Relaxed crystal structures

BaNiGe (Pnma), relaxed in PBE:
{"group": "Pnma", "cell": {"a": 6.018, "b": 4.226, "c": 12.06}, "sites": [["Ba", "4c", 0.1172, 0.25, 0.1476], ["Ni", "4c", 0.094, 0.25, 0.4583], ["Ge", "4c", 0.3708, 0.25, 0.8789]]}

WNiBe (Pnma), relaxed in PBE:
{"group": "Pnma", "cell": {"a": 5.937, "b": 3.315, "c": 6.817}, "sites": [["W", "4c", 0.0281, 0.25, 0.6669], ["Ni", "4c", 0.1432, 0.25, 0.0614], ["Be", "4c", 0.7728, 0.25, 0.1294]]}
